Relaxed crystal structures

AgZnAs (F-43m), relaxed in r2SCAN+rVV10:
{"group": "F-43m", "cell": {"a": 6.124}, "sites": [["As", "4a", 0, 0, 0], ["Zn", "4c", 0.25, 0.25, 0.25], ["Ag", "4d", 0.75, 0.75, 0.75]]}

AgZnAs (F-43m), relaxed in r2SCAN+rVV10:
{"group": "F-43m", "cell": {"a": 6.058}, "sites": [["As", "4a", 0, 0, 0], ["Zn", "4c", 0.25, 0.25, 0.25], ["Ag", "4b", 0.5, 0.5, 0.5]]}

Au2HgAs2 (Cmcm), relaxed in r2SCAN+rVV10:
{"group": "Cmcm", "cell": {"a": 3.469, "b": 11.736, "c": 11.824}, "sites": [["Au", "4a", 0, 0, 0], ["Au", "4c", 0, 0.2336, 0.25], ["Hg", "4c", 0, 0.486, 0.25], ["As", "8f", 0, 0.1999, 0.0484]]}

Au2HgAs2 (C2/m), relaxed in r2SCAN+rVV10:
{"group": "C2/m", "cell": {"a": 6.161, "b": 8.007, "c": 6.279, "beta": 132.12}, "sites": [["Hg", "2b", 0, 0.5, 0], ["Au", "4f", 0.25, 0.25, 0.5], ["As", "4i", 0.0195, 0, 0.2045]]}

HgZnAs4 (F222), relaxed in r2SCAN+rVV10:
{"group": "F222", "cell": {"a": 10.761, "b": 11.329, "c": 4.561}, "sites": [["Zn", "4a", 0, 0, 0], ["Hg", "4c", 0.25, 0.25, 0.25], ["As", "16k", 0.1481, 0.0927, 0.6352]]}

HgZnAs4 (C2), relaxed in r2SCAN+rVV10:
{"group": "C2", "cell": {"a": 4.582, "b": 10.814, "c": 5.99, "beta": 108.59}, "sites": [["Zn", "2a", 0, 0, 0], ["Hg", "2b", 0, 0.6948, 0.5], ["As", "4c", 0.7359, 0.1725, 0.1702], ["As", "4c", 0.4639, 0.8758, 0.1957]]}

HgAs4 (P21/c), relaxed in r2SCAN+rVV10:
{"group": "P2_1/c", "cell": {"a": 5.907, "b": 5.432, "c": 8.321, "beta": 109.57}, "sites": [["Hg", "2a", 0, 0, 0], ["As", "4e", 0.2454, 0.3065, 0.2344], ["As", "4e", 0.6109, 0.1169, 0.4224]]}

AuHgAs (Imma), relaxed in r2SCAN+rVV10:
{"group": "Imma", "cell": {"a": 7.818, "b": 7.769, "c": 4.435}, "sites": [["Au", "4a", 0, 0, 0], ["Hg", "4d", 0.25, 0.25, 0.75], ["As", "4e", 0, 0.25, 0.3543]]}

HgZnAs4 (C2), relaxed in r2SCAN:
{"group": "C2", "cell": {"a": 4.626, "b": 10.889, "c": 6.033, "beta": 107.37}, "sites": [["Zn", "2a", 0, 0, 0], ["Hg", "2b", 0, 0.6933, 0.5], ["As", "4c", 0.7318, 0.1742, 0.1667], ["As", "4c", 0.4562, 0.8762, 0.1922]]}

HgZnAs4 (Pc), relaxed in r2SCAN+rVV10:
{"group": "Pc", "cell": {"a": 5.425, "b": 5.521, "c": 9.95, "beta": 88.97}, "sites": [["Zn", "2a", 0.2606, 0.8424, 0.1529], ["Hg", "2a", 0.766, 0.6233, 0.8463], ["As", "2a", 0.5884, 0.1553, 0.1412], ["As", "2a", 0.1098, 0.2994, 0.8725], ["As", "2a", 0.9291, 0.9824, 1.0063], ["As", "2a", 0.4145, 0.4859, 0.0171]]}

HgZnAs4 (P1), relaxed in r2SCAN+rVV10:
{"group": "P1", "cell": {"a": 7.776, "b": 8.201, "c": 9.593, "alpha": 77.55, "beta": 89.47, "gamma": 89.74}, "sites": [["Hg", "1a", 0, 0, 0], ["Hg", "1a", 0.1599, 0.3809, 0.4694], ["Hg", "1a", 0.3624, 0.8313, 0.6683], ["Hg", "1a", 0.6465, 0.3433, 0.6798], ["Zn", "1a", 0.0036, 0.5003, 0.0053], ["Zn", "1a", 0.5056, 0.7197, 0.1488], ["Zn", "1a", 0.5111, 0.2126, 0.1452], ["Zn", "1a", 0.8482, 0.8843, 0.4571], ["As", "1a", 0.008, 0.7039, 0.1517], ["As", "1a", 0.1713, 0.8917, 0.4421], ["As", "1a", 0.2467, 0.1699, 0.3038], ["As", "1a", 0.2504, 0.6787, 0.311], ["As", "1a", 0.259, 0.5428, 0.8491], ["As", "1a", 0.2736, 0.0425, 0.8395], ["As", "1a", 0.315, 0.3294, 0.7128], ["As", "1a", 0.5009, 0.5021, 0.012], ["As", "1a", 0.5149, 1.0003, 0.001], ["As", "1a", 0.6989, 0.8197, 0.6942], ["As", "1a", 0.7447, 0.0398, 0.8244], ["As", "1a", 0.7482, 0.5435, 0.8488], ["As", "1a", 0.7557, 0.1711, 0.317], ["As", "1a", 0.761, 0.6762, 0.3097], ["As", "1a", 0.8189, 0.3923, 0.4464], ["As", "1a", 0.9957, 0.2216, 0.1512]]}
